Relaxed point defects in SnCaSe2 (I41/amd)

Each is one defect in a periodic cell, named by the atoms that it adds and removes. Nearby atoms may have rearranged, and its site needn't be the most stable one. Unless it was free, the lattice is the bulk crystal's, which may come from another functional.

Se in place of one Ca atom (Ca23Se49Sn24, charge -2), relaxed in r2SCAN+rVV10:
96
Lattice="0 11.9159 0 11.9159 5.9579 0 2.979 -2.979 -17.8999" pbc="T T T"
Sn 8.961 2.983 -17.894
Ca 5.977 5.957 -17.857
Sn 3.011 8.927 -17.893
Se 5.983 2.971 -17.815
Se 11.932 2.975 -17.828
Se 5.978 8.943 -17.822
Se 11.933 8.934 -17.838
Se 2.997 8.929 -15.005
Sn 3.002 -0.007 -14.89
Se 5.977 0.001 -14.91
Se 2.999 2.975 -14.915
Ca 5.976 2.978 -14.886
Se 8.961 2.976 -14.896
Ca 11.945 2.979 -14.88
Sn 2.995 5.978 -14.907
Se 5.978 5.959 -14.888
Sn 8.965 5.955 -14.902
Se 11.936 5.96 -14.914
Ca 5.968 8.94 -14.894
Se 8.958 8.934 -14.899
Ca 11.941 8.941 -14.9
Sn 8.955 11.919 -14.9
Se 11.928 11.918 -14.924
Se 2.999 0.012 -11.959
Se 3 5.958 -11.964
Ca 11.944 11.932 -11.951
Sn 2.996 2.988 -11.918
Se 5.978 2.98 -11.918
Sn 8.969 2.982 -11.902
Ca 5.972 5.963 -11.939
Se 8.956 5.964 -11.93
Ca 11.939 5.953 -11.944
Se 5.995 8.94 -11.927
Sn 8.952 8.934 -11.924
Se 11.938 8.944 -11.937
Sn 3.01 8.953 -11.858
Ca 5.971 11.914 -11.946
Se 8.955 11.921 -11.938
Se 11.934 14.9 -11.893
Se 3.051 8.962 -9.1
Se 5.976 5.954 -9.008
Se 11.935 5.975 -9.027
Ca 11.927 8.955 -8.955
Se 5.966 11.913 -9.01
Se 11.925 11.919 -9.024
Sn 2.982 -0.036 -8.881
Se 2.971 2.992 -8.918
Ca 5.935 2.975 -8.94
Se 8.923 2.962 -8.907
Sn 3.008 5.982 -8.886
Sn 8.974 5.951 -8.914
Ca 5.968 8.931 -8.909
Se 8.962 8.925 -8.901
Sn 8.942 11.922 -8.925
Ca 12.02 14.883 -8.807
Se 2.903 -0.029 -5.98
Se 5.858 2.905 -5.969
Se 3.108 5.798 -5.971
Se 8.95 5.975 -5.96
Se 1.54 8.282 -5.989
Se 5.999 8.874 -5.975
Se 11.917 9.076 -5.97
Se 8.816 11.927 -5.964
Sn 11.959 11.971 -5.951
Se 11.396 15.442 -5.997
Ca 2.958 2.91 -5.935
Ca 8.672 2.938 -5.933
Sn 5.961 6.027 -5.943
Sn 11.967 6.213 -5.934
Ca 8.919 8.952 -5.942
Sn 5.878 11.814 -5.946
Ca 12.06 14.891 -3.174
Sn 3.017 6.025 -3.062
Sn 2.989 11.828 -3.06
Se 2.984 2.987 -2.964
Ca 5.938 2.971 -2.999
Sn 8.977 5.943 -3.031
Se 5.982 5.951 -2.972
Se 11.94 5.984 -3.023
Ca 5.941 8.927 -3.037
Se 8.958 8.928 -2.972
Ca 11.941 8.965 -2.994
Se 5.97 11.906 -2.974
Sn 8.949 11.924 -3.014
Se 11.93 11.932 -2.982
Se 8.93 14.883 -2.977
Se 3.06 8.954 -2.813
Se 0.019 2.99 -0.062
Se 11.928 14.896 -0.118
Ca 2.988 2.978 -0.009
Se 5.974 2.976 -0.048
Sn 0.037 5.974 -0.007
Se 6.007 8.934 -0.029
Ca 8.969 8.931 -0.006
Sn 5.969 11.903 -0.002
Ca 8.968 14.893 -0.023

Se in place of one Ca atom (Ca23Se49Sn24, charge -4), loosely relaxed in r2SCAN+rVV10:
96
Lattice="0 11.9159 0 11.9159 5.9579 0 2.979 -2.979 -17.8999" pbc="T T T"
Ca 5.949 0.026 -17.893
Sn 2.997 3.009 -17.873
Sn 8.923 2.995 -17.876
Se 11.934 2.99 -17.895
Ca 5.957 5.978 -17.873
Sn 8.921 8.941 -17.863
Se 11.947 8.95 -17.802
Se 6.018 8.961 -17.775
Se 5.986 3 -17.721
Se 2.976 9.06 -15.419
Sn 2.987 0.029 -14.924
Se 5.968 0.012 -14.896
Se 8.949 2.965 -14.879
Ca 11.939 2.981 -14.949
Se 2.982 3.058 -14.879
Sn 2.983 5.954 -14.857
Se 5.956 5.964 -14.87
Sn 8.939 5.96 -14.868
Se 11.908 5.964 -14.949
Ca 5.947 8.945 -14.882
Se 8.95 8.928 -14.876
Ca 11.931 8.939 -14.866
Se 11.913 11.915 -14.909
Ca 5.961 2.989 -14.821
Sn 8.933 11.919 -14.848
Sn 2.975 8.831 -12.452
Se 2.973 -0.164 -12.16
Se 8.931 5.944 -11.955
Ca 11.949 5.891 -11.984
Se 6.025 8.915 -11.964
Se 11.891 14.849 -12.029
Se 5.976 2.958 -11.867
Sn 8.977 2.952 -11.862
Se 2.975 5.771 -11.92
Ca 5.936 5.96 -11.897
Sn 8.906 8.907 -11.861
Se 11.93 8.902 -11.91
Ca 5.907 11.867 -11.906
Se 8.921 11.902 -11.915
Ca 11.926 11.901 -11.919
Sn 2.975 2.926 -11.767
Se 2.988 8.833 -9.953
Se 11.86 5.881 -9.095
Se 5.931 5.965 -8.954
Se 5.941 11.87 -8.957
Se 11.889 11.898 -8.988
Se 8.941 2.945 -8.892
Ca 5.921 2.954 -8.888
Se 2.971 3.109 -8.875
Sn 8.985 5.924 -8.923
Se 8.913 8.892 -8.899
Ca 11.938 8.891 -8.933
Sn 8.909 11.887 -8.875
Sn 2.983 6.093 -8.807
Ca 5.625 8.918 -8.716
Ca 12.254 14.849 -8.728
Sn 2.964 -0.603 -8.51
Se 2.964 9.143 -7.022
Sn 11.983 5.874 -5.979
Se 8.968 5.952 -5.996
Ca 9.03 8.931 -5.951
Se 11.938 8.952 -5.994
Se 5.932 2.923 -5.931
Ca 8.835 2.965 -5.937
Ca 2.979 3.124 -5.905
Sn 5.934 6.087 -5.9
Sn 5.847 11.895 -5.89
Se 8.924 11.907 -5.931
Sn 11.983 12.024 -5.917
Se 11.644 14.874 -5.869
Se 2.996 0.331 -5.753
Se 3.02 5.969 -5.798
Se 6.211 8.868 -5.848
Se 11.871 5.972 -3.196
Sn 8.948 5.963 -3.072
Ca 11.944 8.96 -3.074
Ca 5.93 2.99 -2.986
Sn 2.987 6.038 -3.016
Ca 5.908 8.948 -3.008
Se 8.958 8.951 -2.966
Sn 2.966 11.878 -3.024
Sn 8.942 11.921 -3.026
Se 11.9 11.94 -2.969
Ca 11.96 14.912 -3.03
Se 2.987 3.034 -2.917
Se 5.954 5.969 -2.932
Se 2.979 8.976 -2.878
Se 5.943 11.929 -2.932
Se 8.905 14.911 -2.947
Sn 11.942 6.021 -0.182
Se 11.924 8.98 -0.188
Se 11.91 14.914 -0.053
Se 5.962 2.998 -0.029
Se 5.983 8.956 -0.035
Ca 8.967 8.951 -0.025
Ca 8.95 14.904 -0.002

Se in place of one Ca atom (Ca23Se49Sn24, charge +1, atomic moments summing to 0.7 μB), loosely relaxed in r2SCAN+rVV10:
96
Lattice="0 11.9159 0 11.9159 5.9579 0 2.979 -2.979 -17.8999" pbc="T T T"
Se 5.947 2.979 -17.86
Se 5.948 8.934 -17.852
Se 11.908 8.935 -17.854
Se 11.911 2.979 -17.848
Sn 2.977 0.024 -14.906
Se 5.954 -0.002 -14.927
Se 2.978 2.972 -14.921
Ca 5.96 2.977 -14.913
Se 8.936 2.973 -14.917
Ca 11.908 2.977 -14.896
Sn 2.983 5.929 -14.911
Se 5.955 5.954 -14.93
Sn 8.935 5.955 -14.914
Se 11.914 5.957 -14.923
Ca 5.964 8.933 -14.907
Se 8.938 8.931 -14.912
Ca 11.912 8.936 -14.908
Sn 8.939 11.917 -14.915
Se 11.916 11.914 -14.926
Se 2.978 8.93 -14.748
Ca 5.961 0.001 -11.967
Sn 2.983 2.973 -11.988
Sn 8.932 2.977 -11.976
Ca 5.963 5.95 -11.968
Ca 11.918 5.959 -11.958
Sn 2.977 8.927 -11.979
Sn 8.946 8.938 -11.984
Ca 11.92 11.914 -11.963
Se 2.979 -0.006 -11.923
Se 5.966 2.977 -11.942
Se 2.983 5.96 -11.933
Se 8.941 5.954 -11.94
Se 5.962 8.934 -11.946
Se 11.924 8.935 -11.935
Se 8.94 11.911 -11.943
Se 11.927 14.896 -11.925
Ca 5.98 2.971 -8.969
Se 5.959 5.95 -9.01
Se 11.938 5.969 -8.983
Ca 5.995 8.928 -9.004
Ca 11.905 8.949 -8.958
Se 5.958 11.913 -9.007
Sn 8.937 11.917 -8.951
Se 11.941 11.919 -9.008
Ca 11.89 14.9 -8.952
Sn 2.984 0.078 -8.911
Se 2.984 2.978 -8.907
Se 8.95 2.978 -8.885
Sn 2.981 5.877 -8.914
Sn 8.924 5.958 -8.949
Se 8.919 8.937 -8.866
Se 2.999 8.942 -8.665
Se 3.104 8.938 -6.23
Se 2.961 0.19 -5.974
Se 5.988 2.92 -5.979
Se 2.988 5.757 -5.988
Sn 5.895 5.893 -5.955
Sn 11.959 5.95 -5.981
Se 8.922 5.969 -5.97
Se 5.628 8.837 -6.024
Se 11.918 9.003 -5.974
Se 8.921 11.906 -5.973
Sn 11.975 11.904 -5.959
Sn 5.895 11.976 -5.952
Se 12.101 14.986 -6.007
Ca 2.98 2.975 -5.915
Ca 9.02 8.944 -5.947
Ca 8.968 14.885 -5.949
Se 2.981 2.989 -2.961
Ca 5.96 2.97 -2.996
Se 5.947 5.949 -3.007
Sn 2.976 5.977 -3.026
Sn 8.922 5.954 -3.002
Se 2.978 8.945 -3.024
Ca 5.9 8.93 -2.99
Se 8.897 8.935 -3.013
Ca 11.921 8.948 -2.995
Sn 2.982 11.886 -3.023
Se 5.952 11.91 -3.005
Sn 8.935 11.919 -3.007
Se 11.912 11.921 -3.002
Se 8.963 14.895 -3.001
Ca 11.961 14.902 -3.019
Se 11.909 5.967 -2.934
Se 5.964 2.981 -0.056
Sn 11.921 5.948 -0.05
Se 5.955 8.94 -0.056
Se 11.919 14.91 -0.054
Ca 2.977 2.977 -0.006
Sn 5.954 5.952 -0.008
Ca 2.98 8.937 -0.021
Ca 8.926 8.937 -0.009
Se 11.904 8.942 -0.047
Sn 5.956 11.914 -0.009
Sn 11.918 11.911 -0.024
Ca 8.942 14.895 -0.01

Se in place of one Ca atom (Ca23Se49Sn24, charge -1, atomic moments summing to 0.7 μB), loosely relaxed in r2SCAN+rVV10:
96
Lattice="0 11.9159 0 11.9159 5.9579 0 2.979 -2.979 -17.8999" pbc="T T T"
Sn 3.017 2.993 -17.891
Sn 8.961 2.985 -17.882
Ca 5.973 5.962 -17.865
Sn 3.003 8.931 -17.871
Sn 8.947 8.928 -17.89
Se 5.979 2.976 -17.828
Se 11.929 2.979 -17.829
Se 5.972 8.947 -17.826
Se 11.934 8.937 -17.841
Se 2.998 8.929 -15.011
Sn 2.998 -0.005 -14.89
Se 5.975 0.003 -14.913
Se 2.998 2.978 -14.933
Ca 5.979 2.981 -14.891
Se 8.961 2.977 -14.901
Ca 11.942 2.981 -14.88
Sn 2.996 5.972 -14.912
Se 5.976 5.959 -14.892
Sn 8.962 5.957 -14.905
Se 11.933 5.959 -14.909
Ca 5.971 8.939 -14.894
Se 8.955 8.935 -14.91
Ca 11.936 8.941 -14.901
Sn 8.955 11.92 -14.905
Se 11.931 11.919 -14.917
Se 2.996 5.946 -11.959
Se 2.998 0.001 -11.949
Sn 2.998 2.984 -11.919
Se 5.977 2.981 -11.92
Sn 8.962 2.981 -11.906
Ca 5.973 5.963 -11.941
Se 8.958 5.962 -11.922
Ca 11.938 5.953 -11.938
Se 5.996 8.942 -11.925
Sn 8.951 8.934 -11.93
Se 11.941 8.942 -11.942
Sn 3.011 8.958 -11.861
Ca 5.974 11.914 -11.947
Se 8.956 11.919 -11.936
Ca 11.939 11.926 -11.945
Se 11.936 14.898 -11.885
Se 3.039 8.971 -9.103
Se 5.976 5.957 -9.002
Se 11.945 5.976 -8.993
Ca 11.926 8.945 -8.989
Se 5.976 11.916 -8.996
Se 11.918 11.908 -8.99
Sn 2.983 -0.04 -8.9
Se 2.974 3 -8.921
Ca 5.944 2.978 -8.947
Se 8.929 2.961 -8.906
Sn 3.014 5.974 -8.915
Sn 8.964 5.953 -8.924
Ca 5.964 8.935 -8.915
Se 8.961 8.926 -8.9
Sn 8.947 11.924 -8.942
Ca 12.006 14.88 -8.825
Se 2.873 -0.049 -5.978
Se 5.871 2.916 -5.972
Se 3.086 5.773 -5.98
Se 8.95 5.986 -5.954
Se 1.483 8.208 -6.032
Se 5.989 8.898 -5.977
Se 11.913 9.023 -5.984
Se 8.945 11.948 -5.967
Se 11.421 15.503 -5.99
Ca 2.98 2.889 -5.936
Ca 8.683 2.958 -5.939
Sn 5.97 6.047 -5.943
Sn 11.977 6.215 -5.893
Ca 8.898 8.958 -5.941
Sn 5.898 11.824 -5.949
Sn 12.026 11.849 -5.933
Ca 12.039 14.897 -3.142
Se 2.974 3.001 -2.97
Ca 5.931 2.976 -2.995
Sn 3.025 6.018 -3.039
Se 5.973 5.957 -2.984
Sn 8.96 5.953 -3.012
Se 11.941 5.991 -3.037
Ca 5.935 8.936 -3.036
Se 8.96 8.933 -2.973
Ca 11.938 8.965 -2.97
Sn 3.001 11.831 -3.034
Se 5.969 11.913 -2.999
Sn 8.947 11.928 -2.998
Se 11.914 11.932 -3.018
Se 8.927 14.889 -2.98
Se 3.042 8.966 -2.835
Se 11.924 14.901 -0.11
Se 0.016 2.996 -0.049
Ca 2.992 2.981 -0.01
Se 5.974 2.981 -0.047
Se 5.995 8.939 -0.032
Ca 8.958 8.935 0
Ca 8.962 14.898 -0.017

Se in place of one Ca atom (Ca23Se49Sn24, charge -3, atomic moments summing to 0.6 μB), relaxed in r2SCAN+rVV10:
96
Lattice="0 11.9159 0 11.9159 5.9579 0 2.979 -2.979 -17.8999" pbc="T T T"
Sn 8.92 2.992 -17.888
Se 11.927 2.984 -17.859
Sn 8.925 8.94 -17.873
Se 5.971 2.992 -17.772
Se 11.932 8.942 -17.808
Se 5.988 8.953 -17.79
Se 2.974 8.948 -15.228
Sn 2.988 0.007 -14.905
Se 5.963 0.001 -14.901
Se 2.98 2.986 -14.896
Se 8.94 2.97 -14.887
Ca 11.91 2.974 -14.919
Sn 2.982 5.911 -14.908
Se 5.956 5.952 -14.89
Sn 8.941 5.956 -14.874
Se 11.913 5.955 -14.928
Ca 5.964 8.934 -14.889
Se 8.944 8.931 -14.88
Ca 11.919 8.931 -14.87
Sn 8.934 11.916 -14.86
Se 11.913 11.907 -14.908
Ca 5.963 2.976 -14.846
Sn 2.966 8.959 -12.324
Se 2.976 -0.124 -12.08
Se 2.978 5.788 -11.974
Ca 11.934 5.919 -11.951
Se 6.001 8.928 -11.956
Se 11.906 14.874 -11.983
Se 5.974 2.963 -11.884
Sn 8.961 2.968 -11.871
Se 8.932 5.95 -11.935
Ca 5.941 5.959 -11.913
Sn 8.908 8.924 -11.868
Se 11.927 8.915 -11.91
Ca 5.933 11.885 -11.917
Se 8.932 11.907 -11.917
Ca 11.928 11.91 -11.924
Sn 2.972 2.944 -11.842
Se 2.997 8.706 -9.747
Se 5.951 5.938 -8.973
Se 11.89 5.912 -9.042
Se 5.96 11.879 -8.971
Se 11.912 11.892 -8.991
Ca 5.949 2.947 -8.901
Se 2.974 2.989 -8.891
Se 8.959 2.96 -8.892
Sn 2.99 5.865 -8.901
Sn 8.966 5.927 -8.909
Se 8.905 8.912 -8.891
Ca 11.918 8.899 -8.927
Sn 8.932 11.89 -8.881
Ca 5.721 8.928 -8.76
Ca 12.173 14.879 -8.752
Sn 2.973 -0.373 -8.605
Se 2.934 9.328 -7.138
Se 8.961 5.96 -5.971
Se 11.933 8.957 -5.983
Se 5.933 2.94 -5.942
Ca 8.844 2.974 -5.926
Ca 2.978 3.137 -5.903
Sn 11.972 5.884 -5.939
Se 3.013 6.012 -5.918
Sn 5.935 6.073 -5.92
Se 6.174 8.883 -5.866
Ca 9.012 8.938 -5.933
Sn 5.867 11.891 -5.893
Se 8.922 11.914 -5.935
Sn 11.976 12.015 -5.93
Se 11.666 14.882 -5.87
Se 2.988 0.329 -5.77
Sn 2.99 6.048 -3.071
Se 11.893 5.966 -3.09
Ca 11.94 8.954 -3.053
Ca 5.936 2.992 -2.993
Se 5.955 5.972 -2.952
Sn 8.941 5.962 -3.045
Se 8.957 8.949 -2.955
Ca 5.915 8.95 -3.012
Sn 2.976 11.883 -3.013
Sn 8.944 11.92 -3.02
Se 11.914 11.933 -2.978
Ca 11.961 14.902 -3.032
Se 2.985 3.053 -2.931
Se 2.982 8.99 -2.913
Se 5.957 11.93 -2.943
Se 8.911 14.909 -2.943
Sn 11.93 5.984 -0.099
Se 11.92 8.943 -0.142
Se 11.907 14.886 -0.065
Ca 2.972 2.998 0
Se 5.957 2.994 -0.034
Sn 0.014 5.964 -0.002
Ca 2.98 8.95 -0.001
Ca 8.956 8.945 -0.014
Se 5.979 8.953 -0.032
Ca 8.94 14.897 0

Se in place of one Sn atom (Ca24Se49Sn23, charge +2), relaxed in r2SCAN+rVV10:
96
Lattice="0 11.9159 0 11.9159 5.9579 0 2.979 -2.979 -17.8999" pbc="T T T"
Se 11.626 2.95 -17.851
Sn 8.951 8.876 -17.894
Se 6.212 8.97 -17.87
Sn 14.874 9.066 -17.895
Se 5.979 2.96 -17.85
Se 14.805 3.381 -17.781
Se 12.013 8.912 -17.843
Se 2.962 9.002 -15.122
Se 8.92 2.97 -14.97
Se 8.944 8.937 -14.954
Se 5.943 0.005 -14.919
Se 2.981 3.026 -14.938
Ca 5.957 2.981 -14.883
Ca 11.887 2.974 -14.903
Sn 2.978 5.954 -14.903
Se 5.95 5.964 -14.929
Sn 8.935 5.96 -14.869
Se 11.911 5.954 -14.907
Ca 5.973 8.946 -14.922
Ca 11.914 8.934 -14.88
Sn 8.937 11.913 -14.914
Se 11.915 11.911 -14.925
Sn 2.979 0.045 -14.808
Se 2.978 -0.044 -11.956
Ca 5.961 5.958 -11.952
Ca 5.973 11.913 -11.954
Ca 11.917 11.913 -11.953
Sn 2.98 3.024 -11.905
Se 5.964 2.98 -11.918
Sn 8.925 2.978 -11.919
Se 2.982 5.94 -11.938
Se 8.937 5.953 -11.922
Ca 11.906 5.954 -11.931
Se 5.953 8.938 -11.948
Sn 8.943 8.939 -11.925
Se 11.925 8.932 -11.913
Sn 2.971 8.962 -11.931
Se 8.945 11.912 -11.948
Se 11.927 14.894 -11.93
Sn 2.977 5.948 -8.968
Se 5.96 5.955 -8.979
Se 2.978 8.915 -9.023
Ca 5.968 8.933 -8.971
Se 5.953 11.914 -8.989
Sn 8.938 11.913 -8.969
Se 11.918 11.914 -8.984
Ca 11.906 14.891 -8.954
Sn 2.983 0.027 -8.915
Se 2.978 2.96 -8.921
Ca 5.964 2.975 -8.949
Se 8.938 2.974 -8.93
Sn 8.938 5.96 -8.937
Se 11.921 5.954 -8.933
Se 8.935 8.932 -8.925
Ca 11.909 8.933 -8.947
Se 5.96 2.971 -5.981
Se 2.989 5.961 -5.996
Sn 5.947 5.956 -5.97
Se 8.947 5.952 -5.959
Ca 2.978 8.934 -5.972
Se 5.951 8.928 -6
Ca 8.934 8.929 -5.956
Se 11.918 8.922 -5.983
Se 2.984 11.906 -6.003
Sn 5.959 11.911 -5.967
Se 8.949 11.911 -5.984
Sn 11.909 11.924 -5.968
Ca 8.939 14.892 -5.953
Se 11.922 14.89 -5.981
Ca 2.986 2.973 -5.95
Sn 11.901 5.961 -5.908
Sn 8.945 11.908 -3.05
Se 2.976 2.978 -2.985
Ca 5.963 2.969 -3.013
Sn 8.938 5.944 -2.993
Sn 2.98 5.952 -3.044
Se 2.979 8.935 -2.998
Ca 5.956 8.931 -3.031
Se 8.937 8.925 -2.981
Ca 11.915 8.906 -3.049
Sn 2.975 11.916 -2.965
Se 5.949 11.913 -2.96
Se 11.91 11.895 -2.953
Se 8.944 14.879 -2.99
Ca 11.916 14.888 -3.01
Se 5.942 5.944 -2.936
Se 11.9 5.958 -2.847
Se 5.971 2.976 -0.059
Se 0.011 8.79 -0.051
Se 11.919 8.772 -0.051
Se 5.96 8.917 -0.057
Ca 3.037 2.962 -0.004
Sn 5.916 6.017 0.001
Ca 8.918 8.896 0.001
Ca 2.979 8.958 -0.012
Ca 8.933 14.884 -0.01

Se in place of one Sn atom (Ca24Se49Sn23, charge +1, atomic moments summing to 0.7 μB), loosely relaxed in r2SCAN+rVV10:
96
Lattice="0 11.9159 0 11.9159 5.9579 0 2.979 -2.979 -17.8999" pbc="T T T"
Se 5.856 2.965 -17.862
Se 11.649 2.952 -17.86
Se 6.232 8.934 -17.881
Se 11.992 8.915 -17.85
Se 2.992 -2.537 -17.763
Se 2.979 9.016 -15.165
Se 5.941 0.002 -14.925
Se 2.978 3.029 -14.939
Ca 5.958 2.982 -14.906
Se 8.925 2.972 -14.925
Ca 11.887 2.979 -14.924
Sn 2.98 5.95 -14.931
Se 5.947 5.961 -14.936
Sn 8.935 5.957 -14.895
Se 11.91 5.957 -14.909
Ca 5.982 8.94 -14.934
Se 8.946 8.935 -14.932
Ca 11.912 8.936 -14.895
Sn 8.938 11.916 -14.912
Se 11.912 11.914 -14.926
Sn 2.976 0.051 -14.815
Se 2.976 -0.046 -11.956
Ca 5.964 5.957 -11.964
Se 5.952 8.938 -11.955
Ca 5.971 11.913 -11.96
Ca 11.914 11.915 -11.957
Sn 2.979 3.027 -11.915
Se 5.963 2.979 -11.934
Sn 8.929 2.985 -11.94
Se 2.98 5.933 -11.949
Se 8.939 5.958 -11.938
Ca 11.903 5.956 -11.936
Sn 8.939 8.94 -11.939
Se 11.924 8.934 -11.92
Sn 2.973 8.968 -11.927
Se 8.941 11.915 -11.949
Se 11.93 14.897 -11.938
Ca 5.965 2.974 -8.954
Sn 2.983 5.944 -8.958
Se 5.955 5.954 -9.012
Se 2.977 8.915 -9.02
Ca 5.974 8.931 -8.971
Se 5.954 11.912 -9.008
Sn 8.935 11.918 -8.953
Se 11.918 11.914 -9
Ca 11.897 14.89 -8.954
Sn 2.985 0.03 -8.908
Se 2.977 2.96 -8.916
Se 8.933 2.973 -8.903
Sn 8.931 5.959 -8.929
Se 11.918 5.954 -8.941
Se 8.938 8.931 -8.907
Ca 11.906 8.934 -8.946
Se 5.957 2.97 -5.979
Se 2.984 5.959 -5.992
Sn 5.96 5.952 -5.954
Se 8.949 5.952 -5.962
Ca 2.98 8.929 -5.967
Se 5.949 8.929 -5.996
Se 11.916 8.921 -5.974
Se 2.979 11.903 -6.004
Sn 5.964 11.908 -5.956
Se 8.944 11.91 -5.974
Sn 11.915 11.924 -5.96
Se 11.924 14.888 -5.974
Ca 2.983 2.973 -5.949
Sn 11.905 5.964 -5.891
Ca 8.93 8.928 -5.948
Ca 8.938 14.891 -5.946
Se 2.974 2.971 -2.982
Ca 5.962 2.969 -3.01
Se 5.955 5.946 -2.984
Sn 2.979 5.954 -2.995
Se 2.978 8.93 -2.998
Ca 5.956 8.926 -3.021
Se 8.936 8.925 -2.978
Ca 11.912 8.915 -3.028
Se 5.963 11.908 -2.985
Sn 8.942 11.907 -3.003
Se 11.919 11.904 -2.973
Se 8.942 14.881 -2.982
Ca 11.917 14.896 -2.994
Sn 8.947 5.95 -2.941
Sn 2.979 11.91 -2.936
Se 11.922 5.971 -2.824
Se 5.952 8.918 -0.062
Se 5.957 14.864 -0.061
Ca 3.009 2.95 -0.006
Sn 5.937 5.967 -0.004
Ca 2.978 8.935 -0.016
Ca 8.896 8.894 0
Se 11.896 8.915 -0.033
Sn 5.994 11.89 -0.005
Sn 11.905 11.97 0.001
Se 11.919 14.697 -0.049
Ca 8.929 14.89 -0.008

Ca in place of one Se atom (Ca25Se47Sn24, charge +2), loosely relaxed in r2SCAN+rVV10:
96
Lattice="0 11.9159 0 11.9159 5.9579 0 2.979 -2.979 -17.8999" pbc="T T T"
Ca 5.932 5.941 -17.876
Sn 8.97 8.888 -17.885
Se 5.935 2.945 -17.832
Se 11.894 2.926 -17.827
Se 11.897 8.885 -17.83
Se 5.86 8.907 -17.63
Ca 3.668 -1.954 -15.951
Se 5.854 -0.145 -14.902
Ca 5.953 2.929 -14.871
Se 8.884 2.935 -14.91
Ca 11.762 2.962 -14.866
Se 5.956 5.919 -14.888
Sn 8.943 5.912 -14.892
Se 11.894 5.962 -14.884
Se 9.178 8.911 -14.895
Ca 12.011 8.99 -14.87
Sn 8.98 11.892 -14.892
Se 11.912 11.956 -14.916
Se 2.998 3.105 -14.814
Sn 3.01 6.383 -14.819
Ca 6.452 8.764 -14.73
Sn 2.783 0.46 -14.485
Sn 2.995 8.949 -12.44
Se 11.932 3.001 -11.963
Se 2.978 6.182 -12.024
Ca 11.907 11.942 -11.952
Se 5.951 2.967 -11.906
Sn 8.925 2.957 -11.897
Ca 5.956 5.946 -11.933
Se 8.934 5.94 -11.92
Ca 11.884 5.973 -11.913
Se 5.952 8.924 -11.916
Se 11.938 8.959 -11.894
Ca 5.958 11.897 -11.926
Se 8.933 11.896 -11.937
Se 2.956 0.201 -11.813
Sn 2.982 3.085 -11.751
Sn 8.992 8.931 -11.838
Se 5.952 5.951 -8.991
Sn 8.896 5.951 -8.965
Se 11.917 5.957 -8.963
Se 5.953 11.905 -8.982
Se 11.916 11.918 -8.994
Ca 11.954 14.883 -8.974
Ca 5.959 2.964 -8.928
Se 8.945 2.959 -8.906
Sn 2.972 6.059 -8.885
Ca 5.926 8.932 -8.934
Se 8.929 8.913 -8.887
Ca 11.916 8.948 -8.932
Se 2.982 8.959 -8.866
Sn 8.928 11.92 -8.94
Sn 3.005 -0.011 -8.829
Se 2.98 2.978 -8.849
Sn 11.873 5.912 -6.091
Se 5.952 2.955 -5.964
Se 2.965 5.943 -5.983
Sn 5.933 5.933 -5.978
Se 8.922 5.932 -5.97
Se 5.956 8.912 -5.956
Se 11.906 8.905 -5.977
Se 8.931 11.887 -5.96
Sn 11.894 11.88 -5.994
Ca 8.927 14.862 -5.954
Se 11.903 14.866 -6.013
Ca 2.976 2.967 -5.921
Ca 2.976 8.921 -5.941
Ca 8.926 8.916 -5.937
Se 2.969 11.901 -5.889
Sn 5.974 11.884 -5.947
Sn 8.818 5.927 -3.095
Ca 11.901 14.783 -3.086
Se 2.969 2.943 -2.975
Ca 5.952 2.937 -3.01
Sn 2.949 5.933 -2.991
Se 5.92 5.922 -2.982
Se 11.865 5.866 -3.048
Se 2.965 8.903 -2.958
Ca 5.943 8.903 -2.994
Se 8.923 8.886 -2.976
Ca 11.902 8.889 -3.014
Se 11.9 11.836 -2.966
Sn 3.011 11.876 -2.999
Se 5.942 11.877 -2.967
Sn 8.924 11.885 -3.002
Se 8.921 14.852 -2.992
Sn 11.675 17.465 -0.446
Se 11.866 14.81 -0.169
Se 11.913 8.926 -0.07
Se 5.957 14.878 -0.053
Ca 3.028 2.972 -0.036
Sn 5.92 5.906 -0.027
Se 5.939 8.919 -0.03
Ca 8.924 8.908 -0.008
Sn 11.907 11.792 -0.032
Ca 8.902 14.831 -0.009
